Relaxed structures: Cmcm YGe3(010) on Fm-3m LaSe(100)

5 cells of YGe3(010) on 4 of LaSe(100), with [201] along [011]; the film is strained by −1.0% and −3.8% in the plane and +1.7% along its normal. The learned potential PET-MAD placed the film on the substrate, for up to three pairs of terminations. DFT then relaxed up to 6 Å on each side of the interface, with the rest of the substrate held and the rest of the film rigid, and the same atoms of each slab alone.

The interface (60 Ge, 16 La, 16 Se and 20 Y atoms), relaxed in r2SCAN+rVV10:
112
Lattice="8.6033 0 0 0 8.6033 0 0 0 44.8" pbc="T T F"
Se 4.301 0.008 6.529
Se 8.602 0.008 6.529
Se 4.301 4.31 6.529
Se 8.602 4.31 6.529
La 2.149 2.159 6.823
La 6.45 2.159 6.823
La 2.149 6.461 6.823
La 6.45 6.461 6.823
La -0.001 0.003 9.68
La 4.301 0.003 9.68
Se 2.15 2.154 9.724
Se 6.451 2.154 9.724
La -0.001 4.304 9.68
La 4.301 4.304 9.68
Se 2.15 6.455 9.724
Se 6.451 6.455 9.724
La 2.149 2.151 12.71
La 6.452 2.153 12.709
La 2.151 6.453 12.71
La 6.455 6.454 12.709
Se 4.302 0.001 12.834
Se 0.001 4.302 12.834
Se 4.302 4.303 12.846
Se 0 0.001 12.85
Se 2.148 2.155 15.642
Se 6.454 2.172 15.64
Se 2.152 6.431 15.64
Se 6.461 6.442 15.639
La 0.004 4.299 16.279
La 4.306 8.6 16.278
La 4.303 4.303 16.352
La 8.602 8.601 16.396
Ge 6.128 0.321 18.802
Ge 2.494 8.265 18.812
Ge 3.975 1.76 18.916
Ge 0.362 2.541 18.902
Ge 8.253 6.052 18.901
Ge 4.646 6.823 18.908
Ge 6.861 3.94 19.006
Ge 1.754 4.652 19.002
Ge 4.308 4.289 19.404
Ge 0.014 8.6 19.485
Y 1.772 0.906 21.529
Y 5.22 2.573 21.536
Y 0.009 4.295 21.503
Y 3.402 6.016 21.532
Y 6.85 7.682 21.521
Ge 7.763 1.695 22.555
Ge 2.615 3.445 22.577
Ge 6.008 5.146 22.577
Ge 0.858 6.894 22.556
Ge 4.311 8.595 22.566
Ge 3.451 1.714 24.125
Ge 6.892 3.434 24.125
Ge 1.73 5.155 24.125
Ge 5.172 6.876 24.125
Ge 0.01 8.596 24.125
Y 6.032 0.852 25.161
Y 0.87 2.573 25.161
Y 4.312 4.293 25.161
Y 7.753 6.014 25.161
Y 2.591 7.735 25.161
Ge 7.752 1.714 27.437
Ge 2.59 3.435 27.437
Ge 6.031 5.156 27.437
Ge 0.869 6.876 27.437
Ge 4.31 8.597 27.437
Ge 1.731 0.85 27.462
Ge 5.173 2.571 27.462
Ge 0.011 4.292 27.462
Ge 3.452 6.012 27.462
Ge 6.893 7.733 27.462
Ge 1.728 0.854 29.937
Ge 7.753 1.71 29.913
Ge 5.17 2.575 29.937
Ge 2.592 3.43 29.913
Ge 0.008 4.295 29.937
Ge 6.033 5.151 29.913
Ge 3.449 6.016 29.937
Ge 0.871 6.872 29.913
Ge 6.89 7.737 29.937
Ge 4.312 8.592 29.913
Y 3.452 1.711 32.213
Y 6.893 3.432 32.213
Y 1.731 5.152 32.213
Y 5.172 6.873 32.213
Y 0.011 8.594 32.213
Ge 6.032 0.852 33.248
Ge 0.87 2.572 33.248
Ge 4.311 4.293 33.248
Ge 7.753 6.013 33.248
Ge 2.591 7.734 33.248
Ge 1.732 0.853 34.819
Ge 5.174 2.573 34.819
Ge 0.012 4.294 34.819
Ge 3.453 6.015 34.819
Ge 6.894 7.735 34.819
Y 7.755 1.711 35.832
Y 2.593 3.432 35.832
Y 6.034 5.152 35.832
Y 0.872 6.873 35.832
Y 4.313 8.593 35.832
Ge 6.035 0.849 38.311
Ge 3.466 1.718 38.319
Ge 0.873 2.569 38.311
Ge 6.907 3.438 38.319
Ge 4.314 4.29 38.311
Ge 1.746 5.159 38.319
Ge 7.755 6.011 38.311
Ge 5.187 6.88 38.319
Ge 2.593 7.731 38.311
Ge 0.025 8.6 38.319

The strained slab of Cmcm YGe3(010) alone (60 Ge and 20 Y atoms), relaxed in r2SCAN+rVV10:
80
Lattice="8.6033 0 0 0 8.6033 0 0 0 33.6" pbc="T T F"
Ge 6.054 0.86 7.194
Ge 3.451 1.711 7.209
Ge 0.892 2.58 7.194
Ge 6.892 3.432 7.209
Ge 4.333 4.301 7.194
Ge 1.73 5.152 7.209
Ge 7.774 6.022 7.194
Ge 5.172 6.873 7.209
Ge 2.612 7.742 7.194
Ge 0.01 8.594 7.209
Y 1.733 0.851 9.642
Y 5.174 2.571 9.642
Y 0.012 4.292 9.642
Y 3.454 6.013 9.642
Y 6.895 7.733 9.642
Ge 7.755 1.711 10.675
Ge 2.593 3.432 10.675
Ge 6.034 5.152 10.675
Ge 0.872 6.873 10.675
Ge 4.314 8.594 10.675
Ge 3.454 1.712 12.238
Ge 6.895 3.433 12.238
Ge 1.733 5.154 12.238
Ge 5.174 6.874 12.238
Ge 0.012 8.595 12.238
Y 6.035 0.851 13.274
Y 0.873 2.571 13.274
Y 4.314 4.292 13.274
Y 7.756 6.013 13.274
Y 2.594 7.733 13.274
Ge 1.734 0.849 15.576
Ge 7.754 1.713 15.551
Ge 5.175 2.57 15.576
Ge 2.592 3.434 15.551
Ge 0.013 4.29 15.576
Ge 6.034 5.154 15.551
Ge 3.455 6.011 15.576
Ge 0.872 6.875 15.551
Ge 6.896 7.732 15.576
Ge 4.313 8.595 15.551
Ge 7.756 1.708 18.026
Ge 2.594 3.429 18.026
Ge 6.036 5.15 18.026
Ge 0.874 6.87 18.026
Ge 4.315 8.591 18.026
Ge 1.731 0.853 18.05
Ge 5.172 2.573 18.05
Ge 0.011 4.294 18.05
Ge 3.452 6.015 18.05
Ge 6.893 7.735 18.05
Y 3.454 1.71 20.327
Y 6.896 3.43 20.327
Y 1.734 5.151 20.327
Y 5.175 6.872 20.327
Y 0.013 8.592 20.327
Ge 6.035 0.85 21.361
Ge 0.873 2.571 21.361
Ge 4.314 4.292 21.361
Ge 7.755 6.012 21.361
Ge 2.594 7.733 21.361
Ge 1.735 0.852 22.932
Ge 5.176 2.572 22.932
Ge 0.014 4.293 22.932
Ge 3.456 6.013 22.932
Ge 6.897 7.734 22.932
Y 7.757 1.71 23.945
Y 2.595 3.43 23.945
Y 6.037 5.151 23.945
Y 0.875 6.872 23.945
Y 4.316 8.592 23.945
Ge 6.037 0.847 26.424
Ge 3.469 1.716 26.432
Ge 0.875 2.568 26.424
Ge 6.91 3.437 26.432
Ge 4.317 4.289 26.424
Ge 1.748 5.158 26.432
Ge 7.758 6.009 26.424
Ge 5.189 6.878 26.432
Ge 2.596 7.73 26.424
Ge 0.028 8.599 26.432

The interface (60 Ge, 16 La, 16 Se and 20 Y atoms), relaxed in r2SCAN+rVV10:
112
Lattice="8.6033 0 0 0 8.6033 0 0 0 44.8" pbc="T T F"
Se 4.301 0.008 6.8
Se 8.602 0.008 6.8
Se 4.301 4.31 6.8
Se 8.602 4.31 6.8
La 2.149 2.159 7.093
La 6.45 2.159 7.093
La 2.149 6.461 7.093
La 6.45 6.461 7.093
La -0.001 0.003 9.95
La 4.301 0.003 9.95
Se 2.15 2.154 9.995
Se 6.451 2.154 9.995
La -0.001 4.304 9.95
La 4.301 4.304 9.95
Se 2.15 6.455 9.995
Se 6.451 6.455 9.995
La 2.149 2.148 12.95
La 6.451 2.149 12.95
La 2.148 6.45 12.95
La 6.452 6.449 12.95
Se 8.601 4.298 13.139
Se 4.3 8.6 13.143
Se 4.299 4.299 13.158
Se 8.601 8.601 13.163
Se 2.152 2.139 15.916
Se 6.447 2.15 15.918
Se 2.143 6.439 15.917
Se 6.456 6.443 15.916
La 4.296 4.298 16.488
La 8.599 8.599 16.506
La 4.302 8.587 16.64
La 0.001 4.285 16.658
Ge 6.116 0.85 19.087
Ge 3.435 1.779 19.11
Ge 0.9 2.472 19.104
Ge 6.829 3.366 19.136
Ge 1.796 5.167 19.127
Ge 7.718 6.066 19.11
Ge 5.183 6.759 19.105
Ge 2.507 7.685 19.092
Ge 4.314 4.265 19.42
Ge 0.011 8.566 19.441
Ge 6.012 0.772 21.563
Ge 3.492 1.677 21.588
Ge 0.865 2.557 21.576
Ge 6.91 3.42 21.607
Ge 1.714 5.112 21.6
Ge 7.756 5.976 21.579
Ge 5.13 6.856 21.585
Ge 2.609 7.759 21.568
Ge 4.31 4.266 21.805
Ge 0.009 8.57 21.826
Y 1.73 0.825 23.929
Y 5.172 2.546 23.929
Y 0.01 4.267 23.929
Y 3.451 5.987 23.929
Y 6.892 7.708 23.929
Ge 7.752 1.686 24.964
Ge 2.59 3.407 24.964
Ge 6.031 5.128 24.964
Ge 0.869 6.848 24.964
Ge 4.311 8.569 24.964
Ge 3.45 1.688 26.541
Ge 6.891 3.409 26.541
Ge 1.729 5.13 26.541
Ge 5.171 6.85 26.541
Ge 0.009 8.571 26.541
Y 6.032 0.827 27.577
Y 0.87 2.547 27.577
Y 4.311 4.268 27.577
Y 7.752 5.989 27.577
Y 2.59 7.709 27.577
Ge 1.73 0.825 29.879
Ge 7.751 1.689 29.854
Ge 5.172 2.546 29.879
Ge 2.589 3.41 29.854
Ge 0.01 4.266 29.879
Ge 6.03 5.13 29.854
Ge 3.451 5.987 29.879
Ge 0.868 6.851 29.854
Ge 6.892 7.708 29.879
Ge 4.309 8.572 29.854
Ge 7.753 1.684 32.329
Ge 2.591 3.405 32.329
Ge 6.032 5.125 32.329
Ge 0.87 6.846 32.329
Ge 4.311 8.567 32.329
Ge 1.728 0.829 32.353
Ge 5.169 2.549 32.353
Ge 0.007 4.27 32.353
Ge 3.448 5.99 32.353
Ge 6.889 7.711 32.353
Y 3.452 1.686 34.614
Y 6.893 3.407 34.614
Y 1.731 5.127 34.614
Y 5.173 6.848 34.614
Y 0.011 8.569 34.614
Ge 6.033 0.827 35.626
Ge 0.871 2.548 35.626
Ge 4.312 4.269 35.626
Ge 7.754 5.989 35.626
Ge 2.592 7.71 35.626
Ge 1.731 0.827 37.298
Ge 5.173 2.548 37.298
Ge 0.011 4.268 37.298
Ge 3.452 5.989 37.298
Ge 6.893 7.71 37.298
Y 7.753 1.689 37.964
Y 2.591 3.41 37.964
Y 6.033 5.13 37.964
Y 0.871 6.851 37.964
Y 4.312 8.572 37.964

The strained slab of Cmcm YGe3(010) alone (60 Ge and 20 Y atoms), relaxed in r2SCAN+rVV10:
80
Lattice="8.6033 0 0 0 8.6033 0 0 0 32" pbc="T T F"
Ge 6.036 0.822 6.583
Ge 3.454 1.682 6.621
Ge 0.874 2.542 6.584
Ge 6.896 3.402 6.621
Ge 4.315 4.263 6.584
Ge 1.734 5.123 6.621
Ge 7.756 5.984 6.584
Ge 5.175 6.844 6.621
Ge 2.594 7.704 6.584
Ge 0.013 8.565 6.621
Ge 6.035 0.822 9.043
Ge 0.873 2.543 9.043
Ge 4.315 4.264 9.043
Ge 7.756 5.984 9.043
Ge 2.594 7.705 9.043
Ge 3.454 1.682 9.084
Ge 6.896 3.403 9.084
Ge 1.734 5.124 9.084
Ge 5.175 6.845 9.084
Ge 0.013 8.565 9.084
Y 1.733 0.823 11.388
Y 5.175 2.544 11.388
Y 0.013 4.264 11.388
Y 3.454 5.985 11.388
Y 6.895 7.705 11.388
Ge 7.755 1.684 12.422
Ge 2.593 3.405 12.422
Ge 6.034 5.125 12.422
Ge 0.872 6.846 12.422
Ge 4.314 8.566 12.422
Ge 3.453 1.686 14
Ge 6.895 3.406 14
Ge 1.732 5.127 14
Ge 5.174 6.848 14
Ge 0.012 8.568 14
Y 6.035 0.824 15.036
Y 0.873 2.545 15.036
Y 4.314 4.266 15.036
Y 7.755 5.986 15.036
Y 2.593 7.707 15.036
Ge 1.734 0.822 17.337
Ge 7.754 1.686 17.312
Ge 5.175 2.543 17.337
Ge 2.592 3.407 17.312
Ge 0.013 4.264 17.337
Ge 6.033 5.128 17.312
Ge 3.454 5.984 17.337
Ge 0.871 6.848 17.312
Ge 6.896 7.705 17.337
Ge 4.313 8.569 17.312
Ge 1.731 0.826 19.812
Ge 7.756 1.682 19.788
Ge 5.172 2.547 19.812
Ge 2.594 3.402 19.788
Ge 0.01 4.267 19.812
Ge 6.035 5.123 19.788
Ge 3.451 5.988 19.812
Ge 0.873 6.844 19.788
Ge 6.893 7.709 19.812
Ge 4.314 8.564 19.788
Y 3.455 1.683 22.073
Y 6.896 3.404 22.073
Y 1.734 5.125 22.073
Y 5.176 6.845 22.073
Y 0.014 8.566 22.073
Ge 6.036 0.825 23.084
Ge 0.874 2.546 23.084
Ge 4.315 4.266 23.084
Ge 7.757 5.987 23.084
Ge 2.595 7.708 23.084
Ge 1.734 0.825 24.757
Ge 5.176 2.545 24.757
Ge 0.014 4.266 24.757
Ge 3.455 5.987 24.757
Ge 6.896 7.707 24.757
Y 7.756 1.687 25.423
Y 2.594 3.407 25.423
Y 6.036 5.128 25.423
Y 0.874 6.848 25.423
Y 4.315 8.569 25.423

The interface (60 Ge, 16 La, 16 Se and 20 Y atoms), relaxed in r2SCAN+rVV10:
112
Lattice="8.6033 0 0 0 8.6033 0 0 0 44.8" pbc="T T F"
Se 4.301 0.008 6.866
Se 8.602 0.008 6.866
Se 4.301 4.31 6.866
Se 8.602 4.31 6.866
La 2.149 2.159 7.16
La 6.45 2.159 7.16
La 2.149 6.461 7.16
La 6.45 6.461 7.16
La -0.001 0.003 10.016
La 4.301 0.003 10.016
La -0.001 4.304 10.016
La 4.301 4.304 10.016
Se 2.15 2.154 10.061
Se 6.451 2.154 10.061
Se 2.15 6.455 10.061
Se 6.451 6.455 10.061
Se 0 4.315 13.026
Se 4.324 4.301 13.028
Se 0 8.602 13.015
Se 4.306 8.593 13.018
La 6.464 2.15 13.119
La 2.156 2.154 13.057
La 2.159 6.451 13.123
La 6.457 6.455 13.143
La 0.102 8.555 15.944
La 4.405 0.127 15.954
Se 2.172 2.131 16.045
La 8.596 4.208 15.977
La 4.21 4.331 15.98
Se 6.441 6.432 16.243
Se 6.502 2.17 16.326
Se 2.188 6.474 16.345
Y 2.298 2.166 18.861
Y 7.386 0.509 19.017
Y 5.845 3.853 18.975
Y 0.632 5.71 18.976
Y 4.038 7.229 18.962
Ge 4.824 1.253 19.707
Ge 8.396 3.099 19.709
Ge 3.216 4.687 19.678
Ge 1.428 8.254 19.715
Ge 6.635 6.478 19.848
Ge 0.599 1.337 21.345
Ge 4.034 3.016 21.325
Ge 2.327 6.472 21.332
Ge 7.507 4.746 21.405
Ge 5.734 8.205 21.403
Y 3.166 0.453 22.377
Y 6.616 2.176 22.38
Y 1.474 3.897 22.373
Y 4.902 5.597 22.377
Y 8.345 7.352 22.38
Ge 4.898 1.318 24.642
Ge 8.339 3.038 24.642
Ge 3.178 4.759 24.642
Ge 6.619 6.48 24.642
Ge 1.457 8.2 24.642
Ge 7.481 0.454 24.668
Ge 2.319 2.174 24.668
Ge 5.761 3.895 24.668
Ge 0.599 5.616 24.668
Ge 4.04 7.336 24.668
Ge 7.478 0.457 27.142
Ge 4.9 1.313 27.118
Ge 2.316 2.178 27.142
Ge 8.341 3.034 27.118
Ge 5.758 3.899 27.142
Ge 3.179 4.754 27.118
Ge 0.596 5.619 27.142
Ge 6.621 6.475 27.118
Ge 4.037 7.34 27.142
Ge 1.459 8.196 27.118
Y 0.598 1.315 29.419
Y 4.04 3.035 29.419
Y 7.481 4.756 29.419
Y 2.319 6.476 29.419
Y 5.76 8.197 29.419
Ge 3.179 0.455 30.453
Ge 6.62 2.176 30.453
Ge 1.458 3.896 30.453
Ge 4.899 5.617 30.453
Ge 8.341 7.338 30.453
Ge 7.48 0.457 32.03
Ge 2.318 2.177 32.03
Ge 5.76 3.898 32.03
Ge 0.598 5.619 32.03
Ge 4.039 7.339 32.03
Y 4.9 1.316 33.066
Y 8.341 3.037 33.066
Y 3.179 4.757 33.066
Y 6.62 6.478 33.066
Y 1.458 8.198 33.066
Ge 3.175 0.455 35.359
Ge 0.6 1.316 35.383
Ge 6.616 2.176 35.359
Ge 4.041 3.036 35.383
Ge 1.454 3.896 35.359
Ge 7.483 4.757 35.383
Ge 4.896 5.617 35.359
Ge 2.321 6.478 35.383
Ge 8.337 7.338 35.359
Ge 5.762 8.198 35.383
Ge 3.182 0.448 37.861
Ge 0.599 1.308 37.88
Ge 6.624 2.169 37.861
Ge 4.04 3.029 37.88
Ge 1.462 3.89 37.861
Ge 7.482 4.749 37.88
Ge 4.903 5.61 37.861
Ge 2.32 6.47 37.88
Ge 8.344 7.331 37.861
Ge 5.761 8.191 37.88

The strained slab of Cmcm YGe3(010) alone (60 Ge and 20 Y atoms), relaxed in r2SCAN+rVV10:
80
Lattice="8.6033 0 0 0 8.6033 0 0 0 32" pbc="T T F"
Y 7.49 0.451 6.541
Y 2.328 2.172 6.541
Y 5.769 3.892 6.541
Y 0.607 5.613 6.541
Y 4.048 7.334 6.541
Ge 4.909 1.312 7.268
Ge 8.35 3.032 7.268
Ge 3.188 4.753 7.268
Ge 6.63 6.473 7.268
Ge 1.468 8.194 7.268
Ge 0.607 1.311 8.916
Ge 4.048 3.032 8.916
Ge 7.49 4.752 8.916
Ge 2.328 6.473 8.916
Ge 5.769 8.194 8.916
Y 3.188 0.45 9.925
Y 6.629 2.171 9.925
Y 1.467 3.892 9.925
Y 4.909 5.612 9.925
Y 8.35 7.333 9.925
Ge 7.49 0.449 12.212
Ge 4.907 1.313 12.187
Ge 2.328 2.17 12.212
Ge 8.348 3.034 12.187
Ge 5.769 3.891 12.212
Ge 3.186 4.755 12.187
Ge 0.607 5.611 12.212
Ge 6.627 6.475 12.187
Ge 4.048 7.332 12.212
Ge 1.465 8.196 12.187
Ge 7.487 0.453 14.686
Ge 4.908 1.309 14.662
Ge 2.325 2.174 14.686
Ge 8.35 3.029 14.662
Ge 5.766 3.894 14.686
Ge 3.188 4.75 14.662
Ge 0.604 5.615 14.686
Ge 6.629 6.471 14.662
Ge 4.045 7.336 14.686
Ge 1.467 8.191 14.662
Y 0.607 1.31 16.963
Y 4.048 3.031 16.963
Y 7.489 4.751 16.963
Y 2.327 6.472 16.963
Y 5.769 8.193 16.963
Ge 3.187 0.451 17.997
Ge 6.628 2.171 17.997
Ge 1.466 3.892 17.997
Ge 4.908 5.612 17.997
Ge 8.349 7.333 17.997
Ge 7.488 0.452 19.574
Ge 2.326 2.173 19.574
Ge 5.768 3.894 19.574
Ge 0.606 5.614 19.574
Ge 4.047 7.335 19.574
Y 4.908 1.312 20.61
Y 8.349 3.032 20.61
Y 3.187 4.753 20.61
Y 6.629 6.473 20.61
Y 1.467 8.194 20.61
Ge 3.183 0.451 22.903
Ge 0.608 1.311 22.927
Ge 6.625 2.171 22.903
Ge 4.05 3.032 22.927
Ge 1.463 3.892 22.903
Ge 7.491 4.753 22.927
Ge 4.904 5.613 22.903
Ge 2.329 6.473 22.927
Ge 8.345 7.333 22.903
Ge 5.77 8.194 22.927
Ge 3.191 0.444 25.405
Ge 0.608 1.304 25.424
Ge 6.632 2.165 25.405
Ge 4.049 3.024 25.424
Ge 1.47 3.885 25.405
Ge 7.49 4.745 25.424
Ge 4.911 5.606 25.405
Ge 2.328 6.465 25.424
Ge 8.353 7.327 25.405
Ge 5.769 8.186 25.424
